Relaxed structures: Fm-3m Ag(111) on F-43m BN(111)A

3 cells of Ag(111) on 4 of BN(111)A, with [11-2] along [10-1]; the film is strained by +2.1% and +2.1% in the plane and −1.5% along its normal. The learned potential PET-MAD placed the film on the substrate, for up to three pairs of terminations. DFT then relaxed up to 6 Å on each side of the interface, with the rest of the substrate held and the rest of the film rigid, and the same atoms of each slab alone.

The interface (15 Ag, 36 B and 36 N atoms), relaxed in r2SCAN+rVV10:
87
Lattice="5.1061 0 0 2.5531 4.422 0 0 0 43.2" pbc="T T F"
N 0.009 0.008 6.857
N 2.545 0.007 6.859
N 1.276 2.204 6.861
B 1.278 0.739 7.276
B 3.83 0.449 7.359
B 2.302 3.096 7.356
B 5.358 3.095 7.36
N 1.278 0.737 8.93
N 3.831 0.761 8.887
N 2.576 2.936 8.887
N 5.086 2.936 8.887
B 2.543 1.467 9.408
B 5.119 1.468 9.408
B 3.831 3.698 9.408
B 6.385 3.684 9.427
N 2.553 1.474 10.971
N 5.106 1.474 10.971
N 3.83 3.685 10.971
N 6.383 3.685 10.971
B 0 0 11.492
B 2.553 0 11.492
B 1.277 2.211 11.492
B 3.83 2.211 11.492
N 0 0 13.056
N 2.553 0 13.056
N 1.277 2.211 13.056
N 3.83 2.211 13.056
B 1.276 0.737 13.577
B 3.83 0.737 13.577
B 2.553 2.948 13.577
B 5.106 2.948 13.577
N 1.276 0.737 15.14
N 3.83 0.737 15.14
N 2.553 2.948 15.14
N 5.106 2.948 15.14
B 2.553 1.474 15.662
B 5.106 1.474 15.662
B 3.83 3.685 15.662
B 6.383 3.685 15.662
N 2.553 1.474 17.225
N 5.106 1.474 17.225
N 3.83 3.685 17.225
N 6.383 3.685 17.225
B 0 0 17.746
B 2.553 0 17.746
B 1.277 2.211 17.746
B 3.83 2.211 17.746
N 0 0 19.31
N 2.553 0 19.31
N 1.277 2.211 19.31
N 3.83 2.211 19.31
B 1.276 0.737 19.831
B 3.83 0.737 19.831
B 2.553 2.948 19.831
B 5.106 2.948 19.831
N 1.276 0.739 21.387
N 3.828 0.735 21.425
N 2.537 2.949 21.396
N 5.12 2.948 21.396
B 2.546 1.476 21.92
B 5.111 1.475 21.921
B 3.829 3.674 21.878
B 6.382 3.695 21.924
N 3.83 3.639 23.36
N 2.539 1.502 23.488
N 5.12 1.504 23.493
N 6.383 3.726 23.807
B 6.384 2.234 23.927
B 3.829 2.22 23.967
B 0.203 0.059 24.094
B 2.352 0.058 24.093
N 1.277 0.315 25.235
Ag 3.811 2.842 26.375
Ag 3.812 0.16 26.843
Ag 1.249 1.759 26.817
Ag 0.444 0.139 29.033
Ag 2.985 1.684 29.039
Ag 5.493 3.111 29.044
Ag 2.128 0.162 31.348
Ag 4.681 1.636 31.348
Ag 2.128 3.11 31.348
Ag 3.831 0.157 33.666
Ag 1.278 1.631 33.666
Ag 3.831 3.105 33.666
Ag 0.427 0.161 35.986
Ag 2.981 1.635 35.986
Ag 5.534 3.109 35.986

The slab of F-43m BN(111)A alone (36 B and 36 N atoms), relaxed in r2SCAN+rVV10:
72
Lattice="5.1061 0 0 2.5531 4.422 0 0 0 32" pbc="T T F"
N 0.009 0.008 6.871
N 2.545 0.007 6.873
N 1.276 2.204 6.874
B 1.278 0.739 7.289
B 3.83 0.449 7.372
B 2.302 3.096 7.37
B 5.358 3.095 7.373
N 1.278 0.737 8.943
N 3.831 0.761 8.901
N 2.576 2.936 8.9
N 5.086 2.936 8.901
B 2.543 1.467 9.421
B 5.119 1.468 9.421
B 3.831 3.698 9.422
B 6.385 3.684 9.441
N 2.553 1.474 10.985
N 5.106 1.474 10.985
N 3.83 3.685 10.985
N 6.383 3.685 10.985
B 0 0 11.506
B 2.553 0 11.506
B 1.277 2.211 11.506
B 3.83 2.211 11.506
N 0 0 13.069
N 2.553 0 13.069
N 1.277 2.211 13.069
N 3.83 2.211 13.069
B 1.276 0.737 13.591
B 3.83 0.737 13.591
B 2.553 2.948 13.591
B 5.106 2.948 13.591
N 1.276 0.737 15.154
N 3.83 0.737 15.154
N 2.553 2.948 15.154
N 5.106 2.948 15.154
B 2.553 1.474 15.675
B 5.106 1.474 15.675
B 3.83 3.685 15.675
B 6.383 3.685 15.675
N 2.553 1.474 17.238
N 5.106 1.474 17.238
N 3.83 3.685 17.238
N 6.383 3.685 17.238
B 0 0 17.76
B 2.553 0 17.76
B 1.277 2.211 17.76
B 3.83 2.211 17.76
N 0 0 19.323
N 2.553 0 19.323
N 1.277 2.211 19.323
N 3.83 2.211 19.323
B 1.276 0.737 19.844
B 3.83 0.737 19.844
B 2.553 2.948 19.844
B 5.106 2.948 19.844
N 1.278 0.74 21.398
N 3.832 0.725 21.414
N 2.542 2.955 21.415
N 5.117 2.957 21.415
B 2.554 1.474 21.906
B 5.11 1.475 21.906
B 3.829 3.69 21.904
B 6.384 3.686 21.992
N 2.584 1.491 23.444
N 5.073 1.502 23.442
N 3.823 3.651 23.441
B 3.826 2.215 23.658
N 6.382 3.693 23.929
B 0.163 0.105 24.157
B 2.384 0.093 24.158
B 1.276 2.029 24.155
N 1.277 0.746 25.111

The strained slab of Fm-3m Ag(111) alone (15 Ag atoms), relaxed in r2SCAN+rVV10:
15
Lattice="5.1061 0 0 2.5531 4.422 0 0 0 22.4" pbc="T T F"
Ag 3.857 0.152 6.57
Ag 1.302 1.621 6.572
Ag 3.856 3.099 6.574
Ag 0.457 0.149 8.887
Ag 3.009 1.623 8.888
Ag 5.565 3.098 8.884
Ag 2.16 0.153 11.192
Ag 4.713 1.627 11.192
Ag 2.16 3.101 11.192
Ag 3.863 0.147 13.51
Ag 1.31 1.622 13.51
Ag 3.863 3.096 13.51
Ag 0.459 0.152 15.83
Ag 3.012 1.626 15.83
Ag 5.565 3.1 15.83

The interface (15 Ag, 36 B and 36 N atoms), relaxed in r2SCAN+rVV10:
87
Lattice="5.1061 0 0 2.5531 4.422 0 0 0 43.2" pbc="T T F"
B 5.101 2.946 6.953
N 3.9 2.254 7.645
N 5.107 4.34 7.65
N 5.106 0 7.67
N 6.309 2.256 7.655
B 1.224 0.707 8.049
B 3.884 0.707 8.046
B 2.553 3.011 8.049
B 5.117 2.956 8.518
N 1.284 0.735 9.774
N 3.827 0.738 9.774
N 2.552 2.942 9.774
N 5.104 2.949 9.927
B 5.107 1.437 10.329
B 2.557 1.473 10.286
B 3.797 3.699 10.333
B 6.413 3.703 10.332
N 2.553 1.474 11.884
N 5.106 1.474 11.884
N 3.83 3.685 11.884
N 6.383 3.685 11.884
B 0 0 12.405
B 2.553 0 12.405
B 1.277 2.211 12.405
B 3.83 2.211 12.405
N 0 0 13.968
N 2.553 0 13.968
N 1.277 2.211 13.968
N 3.83 2.211 13.968
B 1.276 0.737 14.489
B 3.83 0.737 14.489
B 2.553 2.948 14.489
B 5.106 2.948 14.489
N 1.276 0.737 16.053
N 3.83 0.737 16.053
N 2.553 2.948 16.053
N 5.106 2.948 16.053
B 2.553 1.474 16.574
B 5.106 1.474 16.574
B 3.83 3.685 16.574
B 6.383 3.685 16.574
N 2.553 1.474 18.137
N 5.106 1.474 18.137
N 3.83 3.685 18.137
N 6.383 3.685 18.137
B 0 0 18.659
B 2.553 0 18.659
B 1.277 2.211 18.659
B 3.83 2.211 18.659
N 0 0 20.222
N 2.553 0 20.222
N 1.277 2.211 20.222
N 3.83 2.211 20.222
B 1.276 0.737 20.743
B 3.83 0.737 20.743
B 2.553 2.948 20.743
B 5.106 2.948 20.743
N 1.276 0.737 22.312
N 3.831 0.736 22.312
N 2.553 2.949 22.312
N 5.106 2.948 22.289
B 2.553 1.474 22.777
B 5.106 1.458 22.849
B 3.816 3.693 22.849
B 6.396 3.693 22.849
N 2.553 1.474 24.412
N 5.106 1.523 24.426
N 3.873 3.661 24.425
N 6.34 3.661 24.425
B 3.884 2.243 24.641
B 6.329 2.243 24.64
B 5.106 4.359 24.64
Ag 5.095 0.033 27.131
Ag 2.541 1.508 27.312
Ag 5.088 2.98 27.316
Ag 1.669 0.02 29.543
Ag 4.263 1.466 29.539
Ag 6.815 2.99 29.542
Ag 3.396 0.023 31.843
Ag 5.949 1.497 31.843
Ag 3.396 2.971 31.843
Ag 5.099 0.018 34.162
Ag 2.546 1.492 34.162
Ag 5.099 2.966 34.162
Ag 1.695 0.022 36.481
Ag 4.248 1.496 36.481
Ag 6.801 2.97 36.481

The slab of F-43m BN(111)A alone (36 B and 36 N atoms), relaxed in r2SCAN+rVV10:
72
Lattice="5.1061 0 0 2.5531 4.422 0 0 0 30.72" pbc="T T F"
B 5.101 2.946 6.536
N 3.9 2.254 7.228
N 6.309 2.256 7.237
N 5.107 4.34 7.232
N 5.106 0 7.252
B 1.224 0.707 7.631
B 3.884 0.707 7.628
B 2.553 3.011 7.631
B 5.117 2.956 8.1
N 1.284 0.735 9.356
N 3.827 0.738 9.356
N 2.552 2.942 9.356
N 5.104 2.949 9.51
B 5.107 1.437 9.911
B 2.557 1.473 9.868
B 3.797 3.699 9.915
B 6.413 3.703 9.914
N 2.553 1.474 11.466
N 5.106 1.474 11.466
N 3.83 3.685 11.466
N 6.383 3.685 11.466
B 0 0 11.987
B 2.553 0 11.987
B 1.277 2.211 11.987
B 3.83 2.211 11.987
N 0 0 13.55
N 2.553 0 13.55
N 1.277 2.211 13.55
N 3.83 2.211 13.55
B 1.276 0.737 14.072
B 3.83 0.737 14.072
B 2.553 2.948 14.072
B 5.106 2.948 14.072
N 1.276 0.737 15.635
N 3.83 0.737 15.635
N 2.553 2.948 15.635
N 5.106 2.948 15.635
B 2.553 1.474 16.156
B 5.106 1.474 16.156
B 3.83 3.685 16.156
B 6.383 3.685 16.156
N 2.553 1.474 17.72
N 5.106 1.474 17.72
N 3.83 3.685 17.72
N 6.383 3.685 17.72
B 0 0 18.241
B 2.553 0 18.241
B 1.277 2.211 18.241
B 3.83 2.211 18.241
N 0 0 19.804
N 2.553 0 19.804
N 1.277 2.211 19.804
N 3.83 2.211 19.804
B 1.276 0.737 20.325
B 3.83 0.737 20.325
B 2.553 2.948 20.325
B 5.106 2.948 20.325
N 1.276 0.737 21.894
N 3.83 0.737 21.895
N 2.554 2.948 21.894
N 5.106 2.948 21.867
B 2.553 1.474 22.358
B 5.106 1.458 22.435
B 3.816 3.693 22.435
B 6.397 3.692 22.435
N 2.553 1.474 24.011
N 5.106 1.52 24.012
N 3.87 3.662 24.012
N 6.343 3.662 24.012
B 3.889 2.245 24.185
B 6.324 2.245 24.185
B 5.106 4.353 24.185
